Relaxed structures: Pna21 MgSiN2(010) on Pmc21 AlGaN2(100) [wurtzite (11-20)]

1 cell of MgSiN2(010) on 1 of AlGaN2(100), with [001] along [001]; the film is strained by +3.3% and +2.3% in the plane and −2.0% along its normal. The learned potential PET-MAD placed the film on the substrate, for up to three pairs of terminations. DFT then relaxed up to 6 Å on each side of the interface, with the rest of the substrate held and the rest of the film rigid, and the same atoms of each slab alone.

The interface (12 Al, 12 Ga, 12 Mg, 48 N and 12 Si atoms), relaxed in r2SCAN+rVV10:
96
Lattice="5.0877 0 0 0 5.4351 0 0 0 50.4" pbc="T T F"
N 0.616 0.947 7.078
N 3.158 4.485 7.078
Ga 2.424 0.736 7.258
Ga 4.968 4.695 7.258
Al 0.004 1.836 8.586
N 3.204 1.845 8.611
N 0.656 3.588 8.612
Al 2.545 3.597 8.585
Ga 2.541 0.906 10.211
N 0.579 0.953 10.188
N 3.122 4.481 10.187
Ga 5.083 4.528 10.212
N 3.194 1.85 11.761
Al 5.086 1.818 11.762
N 0.649 3.585 11.761
Al 2.541 3.617 11.762
N 0.58 0.944 13.33
Ga 2.542 0.915 13.33
N 3.124 4.491 13.33
Ga 5.086 4.52 13.33
Al 0 1.816 14.901
N 3.199 1.854 14.901
N 0.655 3.581 14.901
Al 2.544 3.619 14.901
N 0.58 0.944 16.472
Ga 2.542 0.915 16.472
N 3.124 4.491 16.472
Ga 5.086 4.52 16.472
Al 0 1.816 18.043
N 3.199 1.854 18.043
N 0.655 3.581 18.043
Al 2.544 3.619 18.043
N 0.584 0.943 19.614
Ga 2.543 0.916 19.616
N 3.129 4.498 19.602
Ga 5.085 4.523 19.603
Al 0.005 1.82 21.186
N 3.198 1.852 21.198
N 0.654 3.585 21.155
Al 2.54 3.621 21.166
Ga 0 4.515 22.733
N 3.133 4.496 22.716
N 0.583 0.94 22.764
Ga 2.543 0.908 22.76
N 0.662 3.579 24.246
Al 0.041 1.861 24.32
Al 2.521 3.668 24.297
N 3.186 1.829 24.413
Si 2.604 0.931 25.846
N 3.032 4.71 25.758
N 0.806 1.125 25.94
Mg 0.047 4.556 25.9
N 3.361 1.674 27.226
Si 0.02 1.754 27.407
Mg 2.608 3.593 27.426
N 0.49 3.436 27.633
N 0.495 0.724 28.766
Mg 2.633 0.875 29.006
Si 0.029 4.453 28.995
N 3.376 4.371 29.187
N 0.831 3.814 30.4
Mg 0.09 1.863 30.545
Si 2.578 3.714 30.583
N 3.033 2.003 30.762
N 3.033 4.719 31.964
Si 2.575 0.992 32.149
Mg 0.088 4.581 32.171
N 0.829 1.094 32.331
N 3.373 1.643 33.554
Si 0.032 1.744 33.735
Mg 2.63 3.59 33.713
N 0.491 3.452 33.919
N 0.49 0.735 35.122
Mg 2.629 0.873 35.329
Si 0.031 4.462 35.306
N 3.371 4.361 35.486
N 0.827 3.811 36.71
Mg 0.087 1.864 36.869
Si 2.573 3.711 36.891
N 3.033 2.003 37.077
N 3.033 4.719 38.279
Si 2.575 0.992 38.464
Mg 0.088 4.581 38.486
N 0.831 1.089 38.648
N 3.374 1.63 39.871
Mg 2.644 3.581 39.98
Si 0.031 1.735 40.052
N 0.485 3.454 40.214
N 0.492 0.733 41.445
Si 0.063 4.464 41.619
Mg 2.622 0.826 41.702
N 3.402 4.378 41.801
Si 2.516 3.403 42.876
N 0.883 3.764 42.967
Mg 0.017 1.897 43.18
N 3.092 1.95 43.345

The strained slab of Pna21 MgSiN2(010) alone (12 Mg, 24 N and 12 Si atoms), relaxed in r2SCAN+rVV10:
48
Lattice="5.0877 0 0 0 5.4351 0 0 0 30.72" pbc="T T F"
N 3.088 4.673 6.536
Mg 0.017 4.61 6.692
N 0.872 1.048 6.909
Si 2.505 0.69 7.005
N 3.394 1.673 8.073
Mg 2.616 3.554 8.174
Si 0.057 1.752 8.256
N 0.492 3.456 8.432
N 0.479 0.742 9.662
Si 0.026 4.461 9.823
Mg 2.637 0.87 9.893
N 3.366 4.353 10.003
N 0.824 3.811 11.229
Mg 0.079 1.871 11.399
Si 2.571 3.713 11.409
N 3.028 2.004 11.602
N 3.028 4.72 12.804
Si 2.57 0.993 12.989
Mg 0.083 4.582 13.011
N 0.824 1.095 13.171
N 3.368 1.644 14.394
Si 0.027 1.746 14.575
Mg 2.625 3.591 14.553
N 0.485 3.453 14.759
N 0.485 0.736 15.962
Si 0.026 4.463 16.146
Mg 2.624 0.875 16.169
N 3.366 4.362 16.326
N 0.822 3.812 17.55
Mg 0.082 1.865 17.709
Si 2.568 3.712 17.731
N 3.028 2.004 17.917
N 3.028 4.72 19.119
Si 2.57 0.993 19.304
Mg 0.083 4.582 19.326
N 0.826 1.091 19.487
N 3.369 1.631 20.711
Mg 2.639 3.583 20.82
Si 0.025 1.737 20.892
N 0.48 3.455 21.053
N 0.487 0.735 22.285
Mg 2.617 0.828 22.542
Si 0.058 4.465 22.459
N 3.397 4.379 22.641
Si 2.51 3.404 23.715
N 0.878 3.765 23.807
Mg 0.012 1.898 24.02
N 3.087 1.951 24.185

The interface (12 Al, 12 Ga, 12 Mg, 48 N and 12 Si atoms), relaxed in r2SCAN+rVV10:
96
Lattice="5.0877 0 0 0 5.4351 0 0 0 50.4" pbc="T T F"
N 0.616 0.947 7.072
N 3.158 4.485 7.072
Ga 2.424 0.736 7.252
Ga 4.968 4.695 7.252
Al 0.004 1.836 8.58
N 3.204 1.845 8.604
N 0.656 3.588 8.606
Al 2.545 3.597 8.579
Ga 2.541 0.906 10.205
N 0.579 0.953 10.182
N 3.122 4.481 10.181
Ga 5.083 4.528 10.206
N 3.194 1.85 11.755
Al 5.086 1.818 11.756
N 0.649 3.585 11.755
Al 2.541 3.617 11.756
N 0.58 0.944 13.324
Ga 2.542 0.915 13.324
N 3.124 4.491 13.324
Ga 5.086 4.52 13.324
Al 0 1.816 14.895
N 3.199 1.854 14.895
N 0.655 3.581 14.895
Al 2.544 3.619 14.895
N 0.58 0.944 16.466
Ga 2.542 0.915 16.466
N 3.124 4.491 16.466
Ga 5.086 4.52 16.466
Al 0 1.816 18.036
N 3.199 1.854 18.036
N 0.655 3.581 18.036
Al 2.544 3.619 18.036
N 0.584 0.942 19.609
Ga 2.542 0.914 19.598
N 3.128 4.497 19.594
Ga 5.085 4.522 19.608
N 3.199 1.856 21.148
Al 5.086 1.821 21.179
N 0.654 3.591 21.194
Al 2.549 3.621 21.16
Ga 2.556 0.93 22.732
N 3.126 4.509 22.707
Ga 5.078 4.54 22.75
N 0.592 0.957 22.759
N 3.209 1.885 24.241
Al 5.061 1.807 24.324
Al 2.593 3.617 24.286
N 0.655 3.649 24.409
N 3.337 4.426 25.76
Si 5.04 4.45 25.842
N 0.47 0.781 25.935
Mg 2.614 0.862 25.877
N 0.503 3.469 27.212
Si 0.03 1.766 27.394
Mg 2.622 3.595 27.453
N 3.39 1.663 27.621
N 0.84 1.086 28.774
Si 2.586 0.992 29.001
Mg 0.079 4.583 28.971
N 3.034 4.721 29.197
N 3.023 1.998 30.39
Mg 0.087 1.859 30.578
Si 2.572 3.709 30.573
N 0.824 3.809 30.75
N 3.368 4.358 31.972
Mg 2.625 0.87 32.131
Si 0.027 4.459 32.153
N 0.486 0.731 32.337
N 0.486 3.449 33.54
Si 0.026 1.741 33.724
Mg 2.624 3.588 33.747
N 3.367 1.641 33.904
N 0.822 1.091 35.128
Si 2.568 0.99 35.309
Mg 0.082 4.579 35.287
N 3.029 4.718 35.495
N 3.029 1.998 36.696
Mg 0.083 1.861 36.904
Si 2.57 3.707 36.882
N 0.824 3.809 37.064
N 3.368 4.358 38.287
Mg 2.625 0.87 38.446
Si 0.027 4.459 38.468
N 0.483 0.733 38.654
N 0.476 3.456 39.86
Si 0.024 1.741 40.041
Mg 2.628 3.577 40.027
N 3.362 1.621 40.207
N 0.817 1.096 41.458
Si 2.561 1.002 41.638
Mg 0.045 4.605 41.655
N 3.046 4.736 41.833
N 3.077 2.044 42.939
Si 2.346 3.573 42.898
Mg 0.008 1.984 43.188
N 0.799 3.797 43.352

The strained slab of Pna21 MgSiN2(010) alone (12 Mg, 24 N and 12 Si atoms), relaxed in r2SCAN+rVV10:
48
Lattice="5.0877 0 0 0 5.4351 0 0 0 30.72" pbc="T T F"
N 3.338 4.379 6.512
Mg 2.549 0.759 6.686
N 0.532 0.69 6.939
Si 4.885 4.597 6.977
N 0.501 3.431 8.04
Si 0.013 1.732 8.239
Mg 2.585 3.568 8.207
N 3.355 1.641 8.418
N 0.81 1.113 9.673
Si 2.56 0.993 9.832
Mg 0.079 4.591 9.846
N 3.015 4.712 10.012
N 3.027 1.998 11.22
Mg 0.071 1.869 11.44
Si 2.57 3.707 11.402
N 0.822 3.809 11.59
N 3.366 4.357 12.813
Mg 2.623 0.869 12.972
Si 0.025 4.459 12.994
N 0.484 0.731 13.178
N 0.483 3.449 14.381
Si 0.024 1.741 14.565
Mg 2.622 3.588 14.588
N 3.365 1.64 14.745
N 0.82 1.09 15.969
Mg 0.08 4.578 16.128
Si 2.566 0.99 16.15
N 3.027 4.718 16.336
N 3.027 1.998 17.537
Mg 0.081 1.861 17.745
Si 2.568 3.707 17.723
N 0.822 3.809 17.905
N 3.366 4.357 19.128
Mg 2.623 0.869 19.287
Si 0.025 4.459 19.309
N 0.481 0.733 19.495
N 0.474 3.456 20.701
Si 0.021 1.741 20.881
Mg 2.626 3.576 20.869
N 3.36 1.621 21.048
N 0.815 1.096 22.298
Si 2.559 1.001 22.479
Mg 0.043 4.605 22.496
N 3.044 4.736 22.674
Si 2.344 3.573 23.739
N 3.075 2.044 23.78
Mg 0.006 1.983 24.029
N 0.796 3.796 24.193

The interface (12 Al, 12 Ga, 12 Mg, 48 N and 12 Si atoms), relaxed in r2SCAN+rVV10:
96
Lattice="5.0877 0 0 0 5.4351 0 0 0 50.4" pbc="T T F"
N 3.234 1.844 7.048
N 0.689 3.591 7.049
Al 4.994 1.993 7.26
Al 2.449 3.441 7.263
N 0.597 0.937 8.616
Ga 2.554 0.9 8.565
Ga 0.01 4.534 8.566
N 3.14 4.497 8.618
Al 0.003 1.819 10.207
N 3.195 1.841 10.182
N 0.65 3.593 10.182
Al 2.546 3.615 10.208
N 0.588 0.94 11.76
Ga 2.547 0.913 11.757
Ga 0.003 4.521 11.756
N 3.132 4.494 11.76
Al 0 1.816 13.325
N 3.199 1.854 13.325
N 0.655 3.581 13.325
Al 2.544 3.619 13.325
N 0.58 0.944 14.896
Ga 2.542 0.915 14.896
N 3.124 4.491 14.896
Ga 5.086 4.52 14.896
Al 0 1.816 16.467
N 3.199 1.854 16.467
N 0.655 3.581 16.467
Al 2.544 3.619 16.467
N 0.58 0.944 18.037
Ga 2.542 0.915 18.037
N 3.124 4.491 18.037
Ga 5.086 4.52 18.037
Al 5.083 1.819 19.598
N 3.194 1.852 19.601
N 0.65 3.587 19.612
Al 2.542 3.619 19.613
N 0.579 0.938 21.146
Ga 2.532 0.913 21.167
N 3.124 4.492 21.194
Ga 5.086 4.523 21.186
N 3.196 1.845 22.723
Al 5.083 1.803 22.722
N 0.649 3.573 22.765
Al 2.539 3.604 22.754
N 0.593 0.908 24.212
Ga 2.511 0.948 24.304
Ga 0.023 4.55 24.321
N 3.118 4.47 24.377
N 3.036 1.985 25.831
Mg 0.036 1.827 25.925
Si 2.592 3.636 25.87
N 0.809 3.821 25.996
N 3.357 4.389 27.239
Si 0.011 4.465 27.44
Mg 2.595 0.861 27.465
N 0.482 0.711 27.663
N 0.481 3.437 28.801
Si 0.019 1.729 29.025
Mg 2.625 3.585 29.028
N 3.365 1.646 29.219
N 0.821 1.09 30.429
Si 2.566 0.989 30.613
Mg 0.08 4.574 30.577
N 3.023 4.713 30.792
N 3.023 1.994 31.993
Mg 0.077 1.856 32.201
Si 2.564 3.702 32.179
N 0.818 3.804 32.361
N 3.362 4.353 33.583
Mg 2.619 0.865 33.742
Si 0.021 4.455 33.764
N 0.48 0.727 33.949
N 0.48 3.445 35.152
Si 0.02 1.737 35.336
Mg 2.618 3.584 35.359
N 3.361 1.636 35.516
N 0.816 1.086 36.74
Si 2.562 0.986 36.921
Mg 0.076 4.574 36.899
N 3.023 4.713 37.107
N 3.023 1.994 38.308
Mg 0.077 1.856 38.516
Si 2.564 3.702 38.494
N 0.821 3.8 38.677
N 3.364 4.34 39.901
Mg 2.634 0.856 40.009
Si 0.02 4.446 40.082
N 0.475 0.729 40.243
N 0.481 3.444 41.474
Si 0.053 1.739 41.649
Mg 2.611 3.537 41.732
N 3.392 1.653 41.831
Si 2.505 0.678 42.905
N 0.872 1.039 42.996
Mg 0.006 4.607 43.21
N 3.082 4.66 43.375
